Relaxed structures from a DFT study of a free-standing (010) film of 6 cation layers cut from polar orthorhombic (Pca21) Hf0.5Zr0.5O2; polar axis c, Hf and Zr in alternate planes, at +3% biaxial strain, bare

They can include metastable forms, forms that only their symmetry keeps from distorting, and reference structures, such as a clean host or a free molecule. Many lattices were held, and may come from another functional. Learned potentials proposed many of the starting structures, and made any amorphous part.

A bulk crystal (Hf0.5Zr0.5O2), relaxed in r2SCAN+rVV10 with the lattice of the film's plane held:
{"group": "Pc", "cell": {"a": 5.213, "b": 4.939, "c": 5.406, "beta": 90.21}, "sites": [["Hf", "2a", 0.2505, 0.268, 0.5376], ["O", "2a", 0.1057, 0.0613, 0.861], ["O", "2a", 0.4923, 0.4661, 0.2807], ["O", "2a", 0.6022, 0.0657, 0.6316], ["O", "2a", 0.9963, 0.4651, 0.2227], ["Zr", "2a", 0.751, 0.2662, 0.9663]]}

A film (6 Hf, 24 O and 6 Zr atoms), relaxed in r2SCAN+rVV10:
36
Lattice="5.2133 0 0 -0.0194 5.4055 0 0 0 28" pbc="T T F"
O 4.75 0.87 7.028
O 2.136 1.668 7.013
Zr 3.76 2.253 7.984
Hf 1.153 0.33 8.084
O 5.087 3.901 8.797
O 2.453 4.152 8.803
O 2.537 1.302 9.444
O 5.161 1.344 9.443
Hf 1.217 2.927 10.213
Zr 3.808 5.113 10.221
O 3.14 3.357 11.163
O 0.551 4.651 11.181
O 3.197 0.63 11.943
O 0.608 1.971 11.924
Hf 1.27 0.19 12.874
Zr 3.868 2.454 12.869
O 5.139 3.918 13.789
O 2.512 4.129 13.79
O 5.149 1.216 14.212
O 2.522 1.426 14.211
Hf 1.261 2.894 15.126
Zr 3.858 5.157 15.132
O 3.188 3.333 16.058
O 0.599 4.675 16.076
O 3.151 0.656 16.837
O 0.562 1.95 16.82
Hf 1.228 0.226 17.787
Zr 3.818 2.412 17.78
O 2.528 4.007 18.556
O 5.153 4.049 18.558
O 5.098 1.2 19.204
O 2.463 1.452 19.197
Hf 1.144 3.036 19.917
Zr 3.752 4.959 20.016
O 4.742 3.577 20.974
O 2.127 4.375 20.987

A film (6 Hf, 24 O and 6 Zr atoms), relaxed in r2SCAN+rVV10:
36
Lattice="5.2133 0 0 -0.0194 5.4055 0 0 0 28" pbc="T T F"
O 4.755 0.896 7.003
O 2.141 1.698 6.989
Zr 3.766 2.281 7.959
Hf 1.159 0.358 8.059
O 5.093 3.928 8.772
O 2.459 4.18 8.779
O 2.543 1.331 9.42
O 5.167 1.371 9.417
Hf 1.223 2.956 10.187
Zr 3.813 5.141 10.198
O 3.144 3.387 11.141
O 0.556 4.678 11.158
O 3.203 0.659 11.917
O 0.613 1.999 11.898
Hf 1.28 0.22 12.848
Zr 3.878 2.485 12.844
O 5.149 3.943 13.769
O 2.521 4.164 13.772
O 5.158 1.239 14.185
O 2.53 1.463 14.182
Hf 1.269 2.923 15.105
Zr 3.867 5.188 15.11
O 3.18 3.366 16.049
O 0.59 4.696 16.069
O 3.143 0.682 16.8
O 0.554 1.977 16.786
Hf 1.235 0.255 17.768
Zr 3.829 2.439 17.757
O 5.054 4.044 18.547
O 2.429 4.068 18.54
O 5.177 1.317 19.199
O 2.542 1.398 19.176
Hf 1.25 3.051 19.903
Zr 3.86 4.994 20.012
O 2.765 3.694 20.996
O 0.167 4.303 21.011
